Relaxed crystal structures

SiCl2F2 (Fdd2), relaxed in r2SCAN+rVV10:
{"group": "Fdd2", "cell": {"a": 10.201, "b": 14.595, "c": 5.978}, "sites": [["Si", "8a", 0, 0, 0], ["Cl", "16b", 0.098, 0.2078, 0.4353], ["F", "16b", 0.0453, 0.0808, 0.8445]]}

SiF4 (I-43m), relaxed in r2SCAN+rVV10:
{"group": "I-43m", "cell": {"a": 5.242}, "sites": [["Si", "2a", 0, 0, 0], ["F", "8c", 0.172, 0.172, 0.172]]}

SiClF3 (R3m), relaxed in r2SCAN+rVV10:
{"group": "R3m", "cell": {"a": 7.816, "c": 5.513}, "sites": [["Si", "3a", 0, 0, 0], ["Cl", "3a", 0, 0, 0.3612], ["F", "9b", 0.1078, -0.1078, -0.1035]]}

SiF3 (P21/c), relaxed in r2SCAN+rVV10:
{"group": "P2_1/c", "cell": {"a": 5.437, "b": 4.756, "c": 11.818, "beta": 133.36}, "sites": [["Si", "4e", -0.0133, 0.1221, 0.0813], ["F", "4e", 0.0793, -0.076, 0.2124], ["F", "4e", 0.2417, 0.3782, 0.1606], ["F", "4e", -0.3772, 0.245, -0.013]]}

SiCCl4F4 (P-43m), relaxed in r2SCAN+rVV10:
{"group": "P-43m", "cell": {"a": 6.059}, "sites": [["Si", "1a", 0, 0, 0], ["C", "1b", 0.5, 0.5, 0.5], ["F", "4e", 0.1487, 0.1487, 0.1487], ["Cl", "4e", 0.6686, 0.6686, 0.6686]]}

SiClF3 (P21), relaxed in r2SCAN+rVV10:
{"group": "P2_1", "cell": {"a": 4.486, "b": 4.469, "c": 8.88, "beta": 99.66}, "sites": [["Si", "2a", 0.1594, 0.122, -0.1991], ["F", "2a", 0.0167, -0.1044, -0.0971], ["F", "2a", 0.4172, 0.3031, -0.0986], ["F", "2a", -0.0924, 0.3459, -0.2717], ["Cl", "2a", 0.3232, -0.0981, -0.3641]]}

SiBrF3 (P21), relaxed in r2SCAN+rVV10:
{"group": "P2_1", "cell": {"a": 4.574, "b": 4.568, "c": 9.079, "beta": 99.92}, "sites": [["Si", "2a", 0.1577, 0.122, -0.1898], ["F", "2a", 0.021, -0.1028, -0.0905], ["F", "2a", 0.4148, 0.2954, -0.0914], ["F", "2a", -0.0907, 0.3444, -0.2567], ["Br", "2a", 0.323, -0.1059, -0.3682]]}

SiNF7 (R3m), relaxed in r2SCAN+rVV10:
{"group": "R3m", "cell": {"a": 7.855, "c": 8.032}, "sites": [["Si", "3a", 0, 0, 0], ["F", "3a", 0, 0, 0.194], ["F", "9b", -0.1083, 0.1083, -0.0635], ["N", "3a", 0, 0, 0.5847], ["F", "9b", -0.0909, 0.0909, 0.5089]]}

SiClF3 (P21/c), relaxed in r2SCAN+rVV10:
{"group": "P2_1/c", "cell": {"a": 4.478, "b": 4.47, "c": 17.95, "beta": 101.27}, "sites": [["Si", "4e", 0.1481, -0.0284, 0.1509], ["F", "4e", 0.0097, -0.2539, 0.2015], ["F", "4e", 0.4127, 0.1517, 0.2009], ["F", "4e", -0.1071, 0.1965, 0.1147], ["Cl", "4e", 0.3028, -0.2493, 0.0689]]}

SiCCl2F6 (P21), relaxed in r2SCAN+rVV10:
{"group": "P2_1", "cell": {"a": 4.434, "b": 4.424, "c": 17.183, "beta": 98.22}, "sites": [["Si", "2a", 0.1667, 0.124, -0.1039], ["F", "2a", 0.0187, -0.1054, -0.0513], ["F", "2a", 0.4231, 0.306, -0.0522], ["F", "2a", -0.0848, 0.3507, -0.1407], ["Cl", "2a", 0.3383, -0.0965, -0.1896], ["Cl", "2a", -0.3103, 0.3965, -0.3245], ["C", "2a", -0.1707, 0.5797, -0.4034], ["F", "2a", -0.0511, 0.3788, -0.4475], ["F", "2a", -0.3947, 0.7244, -0.4477], ["F", "2a", 0.043, 0.778, -0.3762]]}

SiClF3 (P21), relaxed in vdW-DF2:
{"group": "P2_1", "cell": {"a": 4.625, "b": 4.627, "c": 8.988, "beta": 98.27}, "sites": [["Si", "2a", 0.1722, 0.122, -0.2024], ["F", "2a", 0.0225, -0.0985, -0.1007], ["F", "2a", 0.421, 0.2995, -0.1006], ["F", "2a", -0.0706, 0.3437, -0.2768], ["Cl", "2a", 0.3434, -0.0958, -0.366]]}

SiCCl2F6 (P21), relaxed in r2SCAN+rVV10:
{"group": "P2_1", "cell": {"a": 4.567, "b": 5.449, "c": 14.065, "beta": 107.3}, "sites": [["Si", "2a", 0.2019, 0.116, -0.0863], ["F", "2a", 0.0019, -0.1204, -0.0996], ["F", "2a", 0.4321, 0.1203, 0.0216], ["F", "2a", -0.01, 0.3463, -0.1022], ["F", "2a", 0.3921, 0.1212, -0.1618], ["Cl", "2a", -0.2557, 0.0334, -0.3417], ["C", "2a", -0.1205, -0.2309, -0.3886], ["Cl", "2a", 0.1611, 0.6124, -0.2946], ["F", "2a", -0.0037, -0.1647, -0.461], ["F", "2a", -0.645, 0.1185, -0.5723]]}

SiF4 (P42/nmc), relaxed in r2SCAN+rVV10:
{"group": "P4_2/nmc", "origin": 2, "cell": {"a": 5.587, "c": 4.205}, "sites": [["Si", "2a", 0.75, 0.25, 0.75], ["F", "8g", 0.25, 0.5222, 0.0349]]}

SiCCl2F6 (P-42m), relaxed in r2SCAN+rVV10:
{"group": "P-42m", "cell": {"a": 5.108, "c": 13.604}, "sites": [["Si", "2g", 0, 0, 0.2044], ["C", "1b", 0.5, 0.5, 0.5], ["C", "1d", 0.5, 0.5, 0], ["Cl", "4n", 0.2999, 0.2999, 0.4248], ["F", "4n", 0.1761, 0.1761, 0.7291], ["F", "4n", 0.1765, 0.1765, 0.1385], ["F", "4n", 0.35, 0.35, 0.944]]}
